Relaxed structures: K2Se5

Hydrostatic pressure was applied to K2Se5. The atoms and the lattice relaxed at each pressure.

K2Se5 (C2/m), relaxed in HSE06 (VASP):
{"group": "C2/m", "cell": {"a": 10.62, "b": 8.393, "c": 5.133, "beta": 114.64}, "sites": [["K", "4i", 0.1824, 0.5, 0.3564], ["Se", "2a", 0, 0, 0], ["Se", "8j", 0.081, 0.2271, 0.7409]]}

K2Se5 (C2/m), at 1 GPa, relaxed in HSE06 (VASP):
{"group": "C2/m", "cell": {"a": 10.484, "b": 8.234, "c": 5.067, "beta": 115.58}, "sites": [["K", "4i", 0.1813, 0.5, 0.3544], ["Se", "2a", 0, 0, 0], ["Se", "8j", 0.0846, 0.2305, 0.7457]]}

K2Se5 (C2/m), at 1 GPa, relaxed in PBEsol (VASP):
{"group": "C2/m", "cell": {"a": 10.206, "b": 8.11, "c": 5.083, "beta": 117.72}, "sites": [["K", "4i", 0.1826, 0.5, 0.359], ["Se", "2a", 0, 0, 0], ["Se", "8j", 0.0906, 0.2356, 0.7585]]}

K2Se5 (C2/m), at 1 GPa, relaxed in r2SCAN (VASP):
{"group": "C2/m", "cell": {"a": 10.423, "b": 8.18, "c": 5.107, "beta": 116.18}, "sites": [["K", "4i", 0.1834, 0.5, 0.3561], ["Se", "2a", 0, 0, 0], ["Se", "8j", 0.0859, 0.2354, 0.7474]]}

K2Se5 (C2/m), at 2 GPa, relaxed in HSE06 (VASP):
{"group": "C2/m", "cell": {"a": 10.377, "b": 8.11, "c": 5.02, "beta": 116.1}, "sites": [["K", "4i", 0.1808, 0.5, 0.3533], ["Se", "2a", 0, 0, 0], ["Se", "8j", 0.0871, 0.2331, 0.7489]]}

K2Se5 (C2/m), at 2 GPa, relaxed in PBEsol (VASP):
{"group": "C2/m", "cell": {"a": 10.128, "b": 7.985, "c": 5.043, "beta": 117.89}, "sites": [["K", "4i", 0.1826, 0.5, 0.3582], ["Se", "2a", 0, 0, 0], ["Se", "8j", 0.0925, 0.2383, 0.761]]}

K2Se5 (C2/m), at 2 GPa, relaxed in r2SCAN (VASP):
{"group": "C2/m", "cell": {"a": 10.328, "b": 8.062, "c": 5.063, "beta": 116.56}, "sites": [["K", "4i", 0.1832, 0.5, 0.3551], ["Se", "2a", 0, 0, 0], ["Se", "8j", 0.088, 0.2379, 0.7503]]}

K2Se5 (C2/m), at 4 GPa, relaxed in HSE06 (VASP):
{"group": "C2/m", "cell": {"a": 10.212, "b": 7.913, "c": 4.951, "beta": 116.67}, "sites": [["K", "4i", 0.1808, 0.5, 0.3528], ["Se", "2a", 0, 0, 0], ["Se", "8j", 0.0903, 0.2373, 0.7533]]}

K2Se5 (C2/m), at 4 GPa, relaxed in PBEsol (VASP):
{"group": "C2/m", "cell": {"a": 9.999, "b": 7.784, "c": 4.984, "beta": 118.09}, "sites": [["K", "4i", 0.1833, 0.5, 0.3581], ["Se", "2a", 0, 0, 0], ["Se", "8j", 0.095, 0.2428, 0.7645]]}

K2Se5 (C2/m), at 4 GPa, relaxed in r2SCAN (VASP):
{"group": "C2/m", "cell": {"a": 10.173, "b": 7.875, "c": 4.997, "beta": 117.04}, "sites": [["K", "4i", 0.1835, 0.5, 0.3547], ["Se", "2a", 0, 0, 0], ["Se", "8j", 0.0909, 0.2418, 0.7546]]}
